Relaxed structures from a DFT study of one Mn atom on free-standing graphene with a divacancy

They can include metastable forms and reference structures, such as a clean host or a free molecule. Learned potentials proposed many of the starting structures, and made any amorphous part.

A slab (C70Mn, net moment 1 μB), relaxed in r2SCAN+rVV10:
71
Lattice="14.7285 0 0 -7.3642 12.7552 0 0 0 14" pbc="T T F"
C 5.521 6.709 6.548
C 3.047 8.137 6.548
C 4.309 4.611 6.627
C 6.768 4.593 6.628
C 1.837 6.039 6.627
C 4.293 6.018 6.559
C 6.758 6.006 6.589
C 3.063 6.728 6.559
C 7.985 6.709 6.625
C 5.503 8.112 6.558
C 7.973 8.123 6.649
C 0.591 8.159 6.627
C 4.271 8.823 6.557
C 6.731 8.801 6.625
C 1.82 8.857 6.588
C 4.254 10.231 6.624
C 1.815 10.27 6.625
C 3.046 10.967 6.649
C 9.214 0.341 6.729
C 6.75 0.355 6.743
C 6.768 1.77 6.724
C 5.543 2.483 6.725
C 8.003 2.468 6.713
C 3.087 3.927 6.724
C 5.538 3.895 6.651
C 7.998 3.884 6.681
C 1.856 4.638 6.724
C 9.226 4.588 6.707
C -3.07 6.025 6.744
C -0.624 6.043 6.724
C 9.214 6.006 6.679
C -1.854 6.748 6.724
C 0.602 6.745 6.651
C 10.43 6.73 6.713
C -4.314 8.151 6.729
C -1.867 8.166 6.713
C -0.638 8.87 6.681
C 9.183 8.855 6.728
C 6.716 10.194 6.728
C -0.642 10.286 6.706
C 5.468 10.915 6.727
C 0.592 10.983 6.679
C 0.611 12.398 6.712
C 3.075 12.382 6.728
C 11.69 0.307 6.844
C 4.315 1.789 6.823
C 9.231 1.756 6.751
C 10.474 2.456 6.812
C 10.457 3.882 6.78
C -0.61 4.632 6.823
C 11.674 4.604 6.796
C -3.097 8.874 6.75
C -5.581 10.28 6.844
C -3.113 10.3 6.812
C -1.869 10.998 6.78
C -1.852 12.413 6.796
C 4.29 0.373 6.879
C 11.703 1.746 6.915
C 3.105 2.524 6.857
C -1.824 3.903 6.878
C 0.631 3.952 6.856
C 7.897 10.926 6.889
C -4.342 11.01 6.916
C 5.511 12.303 6.888
C 12.939 2.481 7.014
C -4.323 12.448 7.015
C 1.899 1.846 7.069
C 0.648 2.569 7.069
C 1.87 0.452 7.225
C -0.546 1.847 7.224
Mn 7.346 12.726 7.452

A slab (C70Mn, net moment 1 μB), relaxed in r2SCAN+rVV10:
71
Lattice="14.7285 0 0 -7.3642 12.7552 0 0 0 14" pbc="T T F"
C 4.302 4.61 6.646
C 6.762 4.599 6.643
C 1.839 6.032 6.646
C 4.294 6.024 6.619
C 6.756 6.016 6.629
C 3.067 6.732 6.618
C 5.523 6.724 6.614
C 7.981 6.718 6.645
C 3.059 8.146 6.609
C 5.514 8.13 6.618
C 0.6 8.157 6.638
C 4.282 8.841 6.615
C 1.829 8.861 6.62
C 1.825 10.272 6.633
C 4.271 10.255 6.647
C 4.292 0.364 6.743
C 6.751 0.355 6.68
C 9.208 0.35 6.685
C 4.306 1.78 6.715
C 6.761 1.772 6.677
C 9.216 1.763 6.698
C 3.091 2.502 6.724
C 5.536 2.484 6.677
C 7.99 2.474 6.678
C 10.455 2.467 6.73
C 0.619 3.929 6.727
C 3.08 3.915 6.681
C 5.532 3.895 6.652
C 7.987 3.891 6.666
C 10.445 3.892 6.712
C -0.614 4.62 6.722
C 1.848 4.626 6.682
C 9.217 4.598 6.678
C 11.665 4.605 6.716
C -3.07 6.026 6.691
C -0.619 6.038 6.682
C 9.21 6.014 6.666
C -1.848 6.742 6.683
C 0.605 6.74 6.652
C 10.432 6.73 6.679
C 7.976 8.136 6.665
C -4.303 8.151 6.693
C -1.855 8.158 6.678
C 6.743 8.827 6.654
C -3.084 8.864 6.7
C -0.626 8.864 6.66
C 9.194 8.855 6.707
C 6.746 10.236 6.72
C -3.093 10.289 6.726
C -0.629 10.282 6.667
C -1.854 10.993 6.701
C 0.601 10.984 6.652
C 3.056 10.977 6.654
C 5.489 10.962 6.717
C -1.847 12.406 6.706
C 0.61 12.401 6.667
C 3.069 12.392 6.698
C 11.676 0.333 6.768
C 1.873 1.795 6.797
C 11.674 1.763 6.782
C 0.616 2.521 6.798
C 12.913 2.476 6.809
C -1.833 3.901 6.751
C -5.552 10.28 6.772
C 7.942 10.934 6.822
C -4.312 10.993 6.78
C 5.496 12.346 6.818
C -4.315 12.422 6.804
C 1.865 0.409 6.877
C -0.58 1.821 6.878
Mn 7.356 12.744 7.391

A slab (C70Mn, net moment 1 μB), relaxed in r2SCAN+rVV10:
71
Lattice="14.7285 0 0 -7.3642 12.7552 0 0 0 14" pbc="T T F"
C 6.759 1.768 6.643
C 5.534 2.481 6.643
C 7.989 2.47 6.643
C 5.53 3.892 6.627
C 7.986 3.888 6.633
C 4.3 4.607 6.627
C 6.76 4.596 6.622
C 9.215 4.595 6.642
C -3.072 6.022 6.649
C -0.621 6.035 6.646
C 1.837 6.029 6.629
C 4.292 6.021 6.619
C 6.755 6.013 6.624
C 9.208 6.011 6.639
C -1.85 6.739 6.645
C 0.603 6.737 6.631
C 3.065 6.729 6.62
C 5.521 6.721 6.625
C 7.979 6.715 6.638
C 10.43 6.727 6.647
C 3.058 8.143 6.627
C 5.512 8.127 6.647
C -1.857 8.155 6.647
C 0.598 8.153 6.627
C 4.28 8.838 6.648
C -0.628 8.861 6.639
C 1.827 8.857 6.629
C -0.631 10.279 6.648
C 1.823 10.269 6.643
C 0.599 10.981 6.644
C 0.608 12.397 6.649
C 9.206 0.347 6.67
C 4.29 0.361 6.708
C 6.749 0.352 6.65
C 4.304 1.776 6.679
C 9.214 1.76 6.669
C 3.089 2.499 6.688
C 10.453 2.464 6.696
C -1.835 3.897 6.706
C 0.617 3.926 6.688
C 3.078 3.911 6.651
C 10.443 3.889 6.669
C -0.616 4.617 6.679
C 1.846 4.623 6.651
C 11.663 4.602 6.672
C -4.305 8.148 6.67
C 7.974 8.133 6.671
C 6.741 8.824 6.68
C -3.085 8.861 6.672
C 9.193 8.852 6.701
C 6.744 10.232 6.75
C -3.095 10.286 6.7
C 4.269 10.251 6.682
C -1.856 10.99 6.674
C 3.054 10.973 6.674
C 5.487 10.958 6.75
C -1.848 12.403 6.674
C 3.067 12.388 6.702
C 11.674 0.331 6.768
C 1.863 0.406 6.843
C -0.582 1.818 6.842
C 1.871 1.792 6.758
C 11.672 1.76 6.757
C 0.614 2.518 6.758
C 12.911 2.473 6.772
C -5.553 10.277 6.769
C 7.941 10.931 6.835
C -4.314 10.989 6.76
C 5.494 12.344 6.834
C -4.317 12.419 6.774
Mn 7.36 12.75 7.381
